Relaxed structures from a DFT study of interstitial O in SiC (P63mc)

They can include metastable forms and reference structures, such as a clean host or a free molecule. Learned potentials proposed many of the starting structures, and made any amorphous part.

A periodic cell (C200OSi200, charge +1, net moment 1 μB), relaxed in r2SCAN:
401
Lattice="15.3894 0 0 -7.6947 13.3276 0 0 0 20.1543" pbc="T T T"
Si 3.076 0.001 0.001
Si 6.154 0.001 -0.002
Si -1.538 2.666 0
Si 1.538 2.666 0
Si 4.615 2.666 0.001
Si 7.693 2.666 -0.001
Si 10.774 2.666 -0.001
Si -3.077 5.331 0.002
Si 0 5.331 0
Si 9.234 5.331 0.001
Si -4.616 7.996 0.001
Si -1.539 7.995 -0.001
Si -3.079 10.663 -0.001
C 0.002 -0.001 1.887
C 3.079 0 1.89
C 6.155 0 1.887
C 9.235 -0.001 1.884
C 12.316 -0.001 1.883
C -1.537 2.664 1.889
C 1.54 2.665 1.889
C 4.617 2.665 1.89
C 7.695 2.664 1.888
C 10.776 2.664 1.888
C -3.076 5.33 1.892
C 0.002 5.33 1.889
C 3.08 5.33 1.887
C 6.159 5.327 1.886
C 9.237 5.329 1.89
C -4.613 7.995 1.89
C -1.536 7.995 1.888
C 1.542 7.993 1.883
C 4.622 7.989 1.876
C 7.7 7.994 1.884
C -6.151 10.662 1.886
C -3.076 10.663 1.888
C 0.001 10.661 1.884
C 3.084 10.658 1.88
C 6.165 10.662 1.876
Si 0.002 1.776 2.518
Si 3.078 1.777 2.519
Si 6.156 1.776 2.518
Si 9.236 1.778 2.511
Si 12.314 1.775 2.517
Si -1.536 4.441 2.519
Si 1.541 4.442 2.518
Si 4.619 4.442 2.517
Si 7.698 4.44 2.516
Si 10.776 4.44 2.52
Si -3.074 7.106 2.52
Si 0.003 7.107 2.517
Si 3.082 7.106 2.512
Si 6.162 7.103 2.51
Si 9.238 7.105 2.517
Si -4.613 9.772 2.516
Si -1.539 9.771 2.511
Si 1.542 9.77 2.504
Si 4.633 9.764 2.492
Si 7.702 9.77 2.51
Si -6.154 12.438 2.517
Si -3.077 12.439 2.518
Si 0 12.439 2.508
Si 3.083 12.439 2.504
Si 6.159 12.437 2.512
C 0.002 1.775 4.415
C 3.079 1.776 4.416
C 6.157 1.776 4.416
C 9.237 1.779 4.407
C 12.314 1.773 4.415
C -1.535 4.44 4.416
C 1.542 4.442 4.415
C 4.62 4.442 4.414
C 7.701 4.438 4.413
C 10.778 4.437 4.418
C -3.071 7.106 4.418
C 0.005 7.108 4.415
C 3.084 7.107 4.411
C 6.169 7.099 4.405
C 9.243 7.103 4.413
C -4.61 9.771 4.413
C -1.539 9.77 4.407
C 1.546 9.771 4.399
C 4.65 9.755 4.374
C 7.709 9.767 4.405
C -6.153 12.437 4.414
C -3.076 12.439 4.416
C -0.001 12.44 4.404
C 3.084 12.434 4.399
C 6.159 12.434 4.411
Si 3.078 0 5.036
Si 6.156 0 5.035
Si 9.235 0.004 5.005
Si -1.536 2.663 5.036
Si 1.54 2.665 5.036
Si 4.617 2.666 5.036
Si 7.697 2.664 5.033
Si 10.777 2.661 5.037
Si -3.073 5.328 5.038
Si 0.004 5.33 5.036
Si 3.081 5.33 5.035
Si 6.163 5.326 5.032
Si 9.24 5.327 5.036
Si -4.61 7.994 5.036
Si -1.533 7.996 5.037
Si 1.544 7.996 5.03
Si 4.634 7.986 5.019
Si 7.705 7.99 5.03
Si 3.121 10.638 4.968
Si -6.148 10.658 5.032
Si -3.075 10.661 5.033
Si -0.003 10.659 5.005
Si 6.173 10.652 5.019
Si -7.692 13.325 5.035
Si 4.62 13.323 5.03
C 3.159 10.615 6.825
C 3.076 0 6.928
C 6.154 0.001 6.937
C 1.537 2.667 6.927
C 4.615 2.667 6.928
C 7.698 2.661 6.926
C 10.772 2.653 6.935
C 13.851 2.662 6.928
C -3.073 5.328 6.931
C 0.003 5.333 6.928
C 3.08 5.333 6.926
C 6.166 5.324 6.922
C 9.241 5.325 6.927
C -4.608 7.993 6.927
C -1.528 8.003 6.935
C 1.545 8.002 6.929
C 4.642 7.979 6.91
C 7.71 7.988 6.921
C 6.184 10.649 6.91
C -6.145 10.657 6.922
C -3.072 10.662 6.926
C 0.002 10.667 6.903
C 1.536 13.324 6.903
C 4.616 13.32 6.929
C 7.694 13.325 6.926
Si 1.621 11.503 7.336
Si 4.629 6.209 7.55
Si 3.111 8.861 7.526
Si 6.175 8.874 7.547
Si 4.654 11.534 7.526
Si 7.71 11.546 7.55
Si 1.535 0.89 7.556
Si 4.608 0.894 7.557
Si 7.691 0.889 7.553
Si 10.762 0.87 7.553
Si 13.85 0.886 7.556
Si 12.312 3.548 7.557
Si -0.001 3.555 7.557
Si 3.074 3.557 7.556
Si 6.156 3.553 7.554
Si 9.235 3.551 7.557
Si -1.534 6.222 7.557
Si 1.541 6.222 7.556
Si 7.703 6.214 7.555
Si 10.777 6.217 7.557
Si -3.074 8.886 7.557
Si 0.011 8.903 7.553
Si 9.243 8.881 7.555
Si -4.616 11.551 7.554
Si -1.541 11.554 7.553
C 1.95 11.313 9.103
C 4.628 6.199 9.447
C 3.139 8.813 9.432
C 6.179 8.872 9.448
C 4.71 11.534 9.432
C 7.718 11.551 9.447
C 10.722 0.839 9.468
C 1.523 0.896 9.453
C 4.587 0.906 9.455
C 13.834 0.886 9.453
C 7.635 0.956 9.461
C 12.303 3.545 9.455
C -0.01 3.56 9.454
C 3.063 3.564 9.453
C 6.136 3.571 9.452
C 9.228 3.555 9.457
C -1.536 6.231 9.455
C 1.532 6.235 9.453
C 7.7 6.214 9.453
C 10.774 6.219 9.455
C -3.082 8.89 9.457
C 9.241 8.883 9.453
C 0.017 8.954 9.468
C -4.641 11.559 9.452
C -1.627 11.569 9.461
O 0.952 11.89 9.888
Si 3.055 0.008 10.079
Si 6.104 0.03 10.089
Si 15.382 0 10.075
Si 1.528 2.672 10.077
Si 4.599 2.682 10.079
Si 7.663 2.719 10.086
Si 10.761 2.67 10.088
Si 13.846 2.664 10.079
Si -0.001 5.336 10.079
Si 3.074 5.338 10.075
Si 6.157 5.333 10.079
Si 9.237 5.334 10.081
Si 12.309 5.333 10.08
Si -1.548 8.004 10.088
Si 1.558 8.01 10.079
Si 4.658 7.954 10.073
Si 7.709 7.988 10.077
Si 10.772 7.993 10.081
Si 3.279 10.546 10.067
Si 6.213 10.648 10.073
Si -3.14 10.663 10.086
Si 9.232 10.66 10.079
Si 4.615 13.304 10.079
Si 9.128 0.218 10.211
Si -0.241 10.645 10.211
C 3.064 10.67 11.936
C 3.065 0.005 11.968
C 6.137 0.011 11.975
C 9.209 0.045 12.033
C 15.381 0.001 11.964
C 1.531 2.67 11.966
C 4.607 2.674 11.968
C 7.684 2.683 11.977
C 10.765 2.67 11.974
C 13.844 2.667 11.967
C -3.08 5.332 11.967
C -0.004 5.336 11.967
C 3.073 5.338 11.964
C 6.152 5.338 11.968
C 9.232 5.334 11.97
C -1.546 8.001 11.974
C 1.536 8.004 11.963
C 4.62 7.997 11.963
C 7.696 7.996 11.967
C 10.769 7.997 11.97
C -3.098 10.663 11.977
C -0.051 10.661 12.033
C 6.157 10.66 11.963
C 9.226 10.662 11.968
C 4.609 13.326 11.963
Si -0.006 1.779 12.598
Si 3.068 1.783 12.6
Si 6.142 1.793 12.608
Si 9.223 1.821 12.646
Si 12.308 1.78 12.6
Si -1.542 4.444 12.6
Si 1.534 4.447 12.598
Si 4.611 4.451 12.6
Si 7.688 4.457 12.608
Si 10.771 4.45 12.603
Si -3.085 7.106 12.603
Si -0.004 7.11 12.6
Si 3.078 7.111 12.597
Si 6.157 7.111 12.602
Si 9.232 7.109 12.602
Si -4.633 9.772 12.608
Si -1.582 9.761 12.646
Si 1.527 9.773 12.594
Si 4.619 9.772 12.597
Si 7.693 9.771 12.602
Si -6.166 12.44 12.6
Si -3.098 12.443 12.608
Si 6.153 12.438 12.597
Si -0.034 12.459 12.641
Si 3.073 12.45 12.594
C -0.005 1.779 14.492
C 3.072 1.78 14.494
C 6.149 1.783 14.5
C 9.227 1.793 14.521
C 12.305 1.779 14.493
C -1.542 4.445 14.493
C 1.535 4.446 14.492
C 4.612 4.448 14.493
C 7.69 4.45 14.499
C 10.77 4.446 14.496
C -3.082 7.109 14.496
C -0.005 7.113 14.493
C 3.074 7.113 14.49
C 6.153 7.112 14.494
C 9.231 7.11 14.496
C -4.625 9.774 14.499
C -1.556 9.772 14.521
C 1.532 9.781 14.486
C 4.609 9.778 14.487
C 7.69 9.774 14.494
C -6.162 12.441 14.493
C -3.086 12.442 14.5
C -0.013 12.447 14.515
C 3.068 12.441 14.486
C 6.15 12.441 14.49
Si 3.069 0.004 15.12
Si 6.142 0.008 15.13
Si 9.228 0.007 15.126
Si 12.307 0.002 15.115
Si 15.384 0.003 15.116
Si 1.534 2.669 15.117
Si 4.609 2.671 15.12
Si 7.685 2.677 15.132
Si 10.773 2.674 15.129
Si 13.847 2.668 15.117
Si -3.08 5.332 15.121
Si -0.003 5.333 15.117
Si 3.073 5.334 15.116
Si 6.15 5.336 15.12
Si 9.231 5.335 15.122
Si -1.546 7.992 15.129
Si 1.535 8 15.115
Si 4.613 7.999 15.115
Si 7.692 7.998 15.12
Si 10.768 7.997 15.122
Si -3.093 10.665 15.132
Si -0.009 10.663 15.126
Si 3.072 10.666 15.116
Si 6.152 10.665 15.115
Si 9.227 10.664 15.12
C 3.073 0.003 17.007
C 6.149 0.004 17.012
C 9.231 0.003 17.009
C 12.308 0.001 17.002
C 15.386 0.002 17.003
C 1.535 2.668 17.005
C 4.612 2.669 17.007
C 7.689 2.67 17.014
C 10.772 2.669 17.012
C 13.848 2.667 17.005
C -3.08 5.332 17.008
C -0.003 5.333 17.005
C 3.074 5.333 17.003
C 6.153 5.333 17.006
C 9.232 5.332 17.008
C -1.542 7.995 17.012
C 1.536 7.999 17.002
C 4.614 7.999 17.002
C 7.693 7.997 17.006
C 10.771 7.997 17.008
C -3.084 10.665 17.014
C -0.004 10.663 17.009
C 3.074 10.664 17.001
C 6.153 10.663 17.002
C 9.23 10.664 17.006
Si 1.535 0.891 17.636
Si 4.61 0.892 17.64
Si 7.69 0.892 17.64
Si 10.772 0.891 17.638
Si 13.848 0.89 17.634
Si -0.002 3.555 17.636
Si 3.074 3.557 17.636
Si 6.15 3.557 17.64
Si 9.232 3.557 17.641
Si 12.311 3.556 17.64
Si -1.541 6.219 17.64
Si 1.536 6.221 17.634
Si 4.614 6.221 17.634
Si 7.693 6.221 17.637
Si 10.771 6.22 17.639
Si -3.081 8.886 17.641
Si -0.002 8.885 17.638
Si 3.076 8.886 17.632
Si 6.154 8.886 17.633
Si 9.232 8.886 17.637
Si -4.622 11.554 17.64
Si -1.544 11.553 17.64
Si 1.537 11.552 17.636
Si 4.615 11.552 17.632
Si 7.692 11.553 17.634
C 1.538 0.89 19.531
C 4.614 0.89 19.533
C 7.694 0.889 19.532
C 10.773 0.889 19.531
C 13.851 0.889 19.529
C -0.001 3.554 19.531
C 3.076 3.554 19.531
C 6.154 3.554 19.533
C 9.233 3.554 19.534
C 12.312 3.555 19.533
C -1.539 6.219 19.533
C 1.538 6.219 19.529
C 4.616 6.218 19.527
C 7.695 6.218 19.531
C 10.773 6.219 19.533
C -3.078 8.885 19.534
C 0 8.885 19.531
C 3.078 8.884 19.526
C 6.157 8.885 19.526
C 9.235 8.885 19.531
C -4.618 11.553 19.533
C -1.54 11.552 19.532
C 1.539 11.551 19.529
C 4.618 11.551 19.526
C 7.696 11.552 19.527
Si 9.234 0 20.15
Si 12.313 0 20.149
Si 1.54 7.995 20.149
Si 4.618 7.993 20.145
Si 0 10.662 20.15
Si 3.08 10.661 20.147
Si 6.159 10.663 20.145
Si 0 0 20.152
Si 3.078 5.331 20.152
Si 6.156 5.33 20.152
Si 7.696 7.996 20.15
Si -6.155 10.663 20.152

A periodic cell (C200OSi200), relaxed in r2SCAN:
401
Lattice="15.3894 0 0 -7.6947 13.3276 0 0 0 20.1543" pbc="T T T"
Si 3.076 0.001 -0.001
Si 9.235 0.001 -0.001
Si 4.617 2.666 0
Si 7.694 2.666 0
Si 6.155 5.332 0
Si 4.618 7.998 -0.001
Si 7.693 7.998 -0.001
Si 3.08 10.664 -0.002
Si 6.155 10.663 0
Si 9.231 10.664 -0.002
Si 4.617 13.326 0
Si 7.694 13.326 0
C -0.001 0 1.889
C 3.076 0.003 1.887
C 6.156 0.003 1.887
C 9.235 0.003 1.887
C 12.312 0 1.889
C 1.539 2.662 1.882
C 4.617 2.667 1.889
C 7.694 2.667 1.889
C 10.772 2.662 1.882
C 13.85 2.661 1.881
C 0.003 5.329 1.873
C 3.082 5.334 1.882
C 6.156 5.333 1.889
C 9.229 5.334 1.882
C 12.308 5.329 1.872
C -1.539 8.005 1.871
C 1.545 8.001 1.876
C 4.618 7.998 1.888
C 7.693 7.998 1.888
C 10.766 8.001 1.876
C -6.158 10.664 1.888
C -3.086 10.672 1.87
C 0.008 10.672 1.87
C 3.079 10.664 1.888
C 6.156 10.663 1.889
Si 0 1.776 2.515
Si 3.078 1.778 2.518
Si 6.156 1.779 2.519
Si 9.233 1.778 2.518
Si 12.311 1.776 2.515
Si -1.539 4.439 2.494
Si 1.547 4.439 2.498
Si 4.618 4.444 2.518
Si 7.693 4.444 2.518
Si 10.764 4.439 2.498
Si -3.085 7.111 2.486
Si 0.006 7.111 2.486
Si 3.079 7.11 2.514
Si 6.155 7.11 2.52
Si 9.232 7.11 2.514
Si -4.617 9.777 2.511
Si -1.539 9.799 2.477
Si 1.539 9.777 2.511
Si 4.617 9.775 2.519
Si 7.694 9.775 2.519
Si -6.156 12.44 2.519
Si -3.08 12.444 2.514
Si 0.001 12.444 2.514
Si 3.078 12.44 2.519
Si 6.156 12.439 2.52
C -1.539 9.823 4.346
C 0 1.777 4.412
C 3.078 1.778 4.414
C 6.156 1.781 4.414
C 9.233 1.778 4.414
C 12.311 1.777 4.412
C -1.539 4.438 4.383
C 1.555 4.434 4.386
C 4.618 4.445 4.415
C 7.693 4.445 4.415
C 10.756 4.434 4.386
C -3.083 7.111 4.37
C 0.005 7.111 4.37
C 3.077 7.109 4.411
C 6.156 7.109 4.416
C 9.234 7.109 4.411
C -4.615 9.776 4.408
C 1.537 9.776 4.408
C 4.616 9.774 4.415
C 7.695 9.774 4.415
C -6.156 12.44 4.415
C -3.081 12.448 4.41
C 0.002 12.448 4.41
C 3.077 12.44 4.415
C 6.156 12.439 4.415
Si -1.539 8.056 4.907
Si 0 -0.001 5.038
Si 3.077 0.003 5.038
Si 6.155 0.004 5.036
Si 9.234 0.003 5.038
Si 12.311 -0.001 5.038
Si -1.539 2.665 5.031
Si 1.54 2.665 5.033
Si 4.616 2.667 5.038
Si 7.695 2.667 5.038
Si 10.771 2.665 5.033
Si 0.021 5.319 4.965
Si 3.079 5.332 5.034
Si 6.156 5.333 5.039
Si 9.232 5.332 5.034
Si 12.29 5.319 4.965
Si -4.613 7.997 5.027
Si 1.534 7.997 5.027
Si 4.615 7.997 5.038
Si 7.696 7.997 5.038
Si -6.154 10.662 5.037
Si -3.077 10.672 5.025
Si -0.002 10.672 5.025
Si 3.076 10.662 5.037
Si 6.155 10.662 5.039
C -1.539 8.084 6.726
C 0.012 5.315 6.849
C 12.299 5.315 6.849
C 3.077 0.002 6.927
C 6.155 0.003 6.926
C 9.234 0.002 6.927
C -1.539 2.665 6.926
C 1.535 2.669 6.925
C 4.616 2.667 6.927
C 7.695 2.667 6.927
C 10.776 2.669 6.925
C 3.069 5.331 6.927
C 6.155 5.331 6.929
C 9.242 5.331 6.927
C -4.607 7.993 6.924
C 1.528 7.993 6.924
C 4.613 7.995 6.928
C 7.698 7.995 6.928
C -6.153 10.659 6.927
C -3.077 10.668 6.919
C -0.002 10.668 6.919
C 3.074 10.659 6.927
C 6.156 10.66 6.928
C -7.695 13.326 6.928
C 4.616 13.326 6.928
Si -1.539 6.269 7.136
Si -3.056 8.882 7.534
Si -0.022 8.882 7.534
Si 1.539 0.889 7.558
Si 4.616 0.889 7.558
Si 7.695 0.889 7.558
Si 10.772 0.889 7.558
Si 13.85 0.886 7.559
Si -0.006 3.559 7.551
Si 3.076 3.554 7.558
Si 6.156 3.554 7.558
Si 9.235 3.554 7.558
Si 12.317 3.559 7.551
Si 1.52 6.217 7.552
Si 4.612 6.218 7.558
Si 7.699 6.218 7.558
Si 10.791 6.217 7.552
Si 3.07 8.881 7.558
Si 6.156 8.882 7.558
Si 9.241 8.881 7.558
Si -4.613 11.55 7.556
Si 1.535 11.55 7.556
Si 4.615 11.547 7.558
Si 7.696 11.547 7.558
Si -1.539 11.553 7.556
O -1.539 6.764 8.652
C 1.541 0.88 9.454
C 4.617 0.886 9.454
C 7.694 0.886 9.454
C 10.77 0.88 9.454
C 13.85 0.884 9.455
C 0.007 3.546 9.457
C 3.078 3.55 9.455
C 9.233 3.55 9.455
C 12.304 3.546 9.457
C 6.155 3.552 9.454
C 1.516 6.205 9.458
C 4.612 6.215 9.455
C 7.699 6.215 9.455
C 10.795 6.205 9.458
C -3.057 8.875 9.459
C -0.021 8.875 9.459
C 3.069 8.876 9.454
C 6.155 8.879 9.454
C 9.242 8.876 9.454
C -4.612 11.543 9.454
C 1.534 11.543 9.454
C 4.615 11.544 9.454
C 7.696 11.544 9.454
C -1.539 11.55 9.454
C -1.539 6.155 9.926
Si 1.545 2.654 10.079
Si 4.617 2.663 10.078
Si 7.694 2.663 10.078
Si 10.766 2.654 10.079
Si 13.85 2.661 10.08
Si 3.073 5.326 10.08
Si 6.155 5.328 10.077
Si 9.238 5.326 10.08
Si -4.6 7.991 10.077
Si 1.521 7.991 10.077
Si 4.612 7.993 10.077
Si 7.698 7.993 10.077
Si -6.151 10.655 10.076
Si -3.072 10.655 10.082
Si -0.006 10.655 10.082
Si 3.073 10.655 10.076
Si 6.155 10.657 10.076
Si -4.614 13.321 10.077
Si -1.539 13.325 10.078
Si 1.535 13.321 10.077
Si 4.615 13.322 10.077
Si 7.696 13.322 10.077
Si 0.052 5.274 10.198
Si 12.259 5.274 10.198
Si -1.539 8.01 10.199
C 6.155 0 11.968
C 1.541 2.661 11.973
C 4.617 2.664 11.968
C 7.694 2.664 11.968
C 10.77 2.661 11.973
C 13.85 2.663 11.973
C 3.077 5.326 11.973
C 6.155 5.33 11.966
C 9.234 5.326 11.973
C -4.611 7.992 11.971
C 1.532 7.992 11.971
C 4.615 7.993 11.966
C 7.696 7.993 11.966
C -6.154 10.658 11.967
C -3.077 10.666 11.976
C -0.002 10.666 11.976
C 3.076 10.658 11.967
C 6.155 10.659 11.966
C -4.617 13.326 11.967
C 1.538 13.326 11.967
C 4.616 13.324 11.967
C 7.695 13.324 11.967
C 0.024 5.308 12.059
C 12.287 5.308 12.059
C -1.539 8.045 12.072
Si 0.002 1.772 12.601
Si 3.079 1.772 12.599
Si 6.155 1.776 12.598
Si 9.232 1.772 12.599
Si 12.309 1.772 12.601
Si -1.539 4.428 12.64
Si 1.557 4.428 12.641
Si 4.618 4.441 12.598
Si 7.693 4.441 12.598
Si 10.754 4.427 12.641
Si -3.078 7.113 12.636
Si 0 7.113 12.636
Si 3.075 7.106 12.6
Si 6.155 7.107 12.596
Si 9.236 7.106 12.6
Si -4.613 9.772 12.601
Si -1.539 9.801 12.646
Si 1.535 9.772 12.601
Si 4.615 9.771 12.596
Si 7.696 9.771 12.596
Si -6.155 12.436 12.597
Si -3.079 12.441 12.6
Si 0.001 12.441 12.6
Si 3.076 12.436 12.597
Si 6.155 12.436 12.597
C 0.001 1.775 14.498
C 3.079 1.775 14.495
C 6.155 1.777 14.493
C 9.232 1.775 14.495
C 12.31 1.775 14.498
C -1.539 4.436 14.524
C 1.551 4.434 14.523
C 4.618 4.442 14.495
C 7.693 4.442 14.495
C 10.76 4.434 14.523
C -3.081 7.108 14.522
C 0.003 7.108 14.522
C 3.077 7.106 14.496
C 6.155 7.107 14.492
C 9.234 7.106 14.496
C -4.615 9.773 14.498
C -1.539 9.792 14.53
C 1.537 9.773 14.498
C 4.616 9.772 14.492
C 7.695 9.772 14.492
C -6.156 12.438 14.493
C -3.079 12.442 14.496
C 0.001 12.442 14.496
C 3.077 12.438 14.493
C 6.155 12.437 14.492
Si 3.078 0 15.117
Si 6.155 0.001 15.117
Si 9.233 0 15.117
Si 1.542 2.659 15.127
Si 4.617 2.665 15.117
Si 7.694 2.665 15.117
Si 10.769 2.659 15.127
Si 13.85 2.659 15.127
Si 0.005 5.327 15.133
Si 3.084 5.33 15.127
Si 6.155 5.331 15.116
Si 9.227 5.33 15.127
Si 12.306 5.327 15.133
Si -1.539 8.003 15.131
Si 1.542 7.997 15.126
Si 4.617 7.996 15.115
Si 7.694 7.996 15.115
Si 10.769 7.997 15.126
Si -6.156 10.661 15.115
Si -3.081 10.669 15.129
Si 0.003 10.669 15.129
Si 3.078 10.661 15.115
Si 6.155 10.66 15.115
Si -7.695 13.325 15.116
Si 4.616 13.325 15.116
C 3.077 0.001 17.005
C 6.155 0.002 17.005
C 9.234 0.001 17.005
C 1.539 2.661 17.012
C 4.617 2.666 17.006
C 7.694 2.666 17.006
C 10.772 2.661 17.012
C 13.85 2.661 17.012
C 0.002 5.329 17.016
C 3.082 5.332 17.012
C 6.155 5.331 17.006
C 9.229 5.332 17.012
C 12.309 5.329 17.016
C -1.539 7.999 17.015
C 1.542 7.998 17.011
C 4.618 7.997 17.004
C 7.693 7.997 17.004
C 10.769 7.998 17.011
C -3.082 10.666 17.013
C 0.004 10.666 17.013
C 3.08 10.663 17.004
C 6.155 10.661 17.004
C 9.231 10.663 17.004
C 4.617 13.326 17.005
C 7.694 13.326 17.005
Si 1.538 0.886 17.637
Si 4.616 0.889 17.635
Si 7.695 0.889 17.635
Si 10.773 0.886 17.637
Si 13.85 0.884 17.637
Si 0 3.551 17.638
Si 3.079 3.553 17.637
Si 6.155 3.555 17.636
Si 9.232 3.553 17.637
Si 12.311 3.551 17.638
Si -1.539 6.22 17.638
Si 1.542 6.221 17.638
Si 4.619 6.221 17.637
Si 7.692 6.221 17.637
Si 10.769 6.221 17.638
Si -3.081 8.888 17.637
Si 0.002 8.888 17.637
Si 3.081 8.887 17.636
Si 6.155 8.886 17.635
Si 9.23 8.887 17.636
Si 4.618 11.55 17.635
Si 7.693 11.55 17.635
Si -4.621 11.553 17.636
Si -1.539 11.553 17.636
Si 1.543 11.553 17.636
C 1.537 0.887 19.531
C 4.616 0.89 19.531
C 7.695 0.89 19.531
C 10.774 0.887 19.531
C 13.85 0.885 19.531
C 0 3.551 19.529
C 3.078 3.554 19.531
C 6.155 3.555 19.532
C 9.233 3.554 19.531
C 12.311 3.551 19.529
C -1.539 6.22 19.528
C 1.541 6.221 19.529
C 4.619 6.222 19.531
C 7.692 6.222 19.531
C 10.77 6.221 19.529
C -3.081 8.888 19.527
C 0.003 8.888 19.527
C 3.082 8.888 19.529
C 6.155 8.887 19.53
C 9.229 8.888 19.529
C -4.623 11.554 19.528
C -1.539 11.554 19.528
C 1.544 11.554 19.528
C 4.618 11.551 19.53
C 7.693 11.551 19.53
Si 1.539 2.663 20.15
Si 10.772 2.663 20.15
Si 13.85 2.662 20.149
Si 0.001 5.33 20.143
Si 3.081 5.333 20.149
Si 9.23 5.333 20.149
Si 12.31 5.33 20.143
Si -1.539 8 20.142
Si 1.543 8 20.146
Si 10.768 8 20.146
Si -3.083 10.668 20.143
Si 0.005 10.668 20.143
Si 6.155 0.002 20.152
